Relaxed crystal structures

TaNbO4 (I41), relaxed in r2SCAN:
{"group": "I4_1", "cell": {"a": 9.683, "c": 5.986}, "sites": [["Ta", "8b", 0.2451, 0.9895, 0.025], ["Nb", "8b", 0.2588, 0.0121, 0.4741], ["O", "8b", 0.3907, 0.1357, -0.0201], ["O", "8b", 0.1038, 0.8479, -0.0011], ["O", "8b", 0.4, 0.1513, 0.5133], ["O", "8b", 0.1099, 0.8656, 0.5075]]}
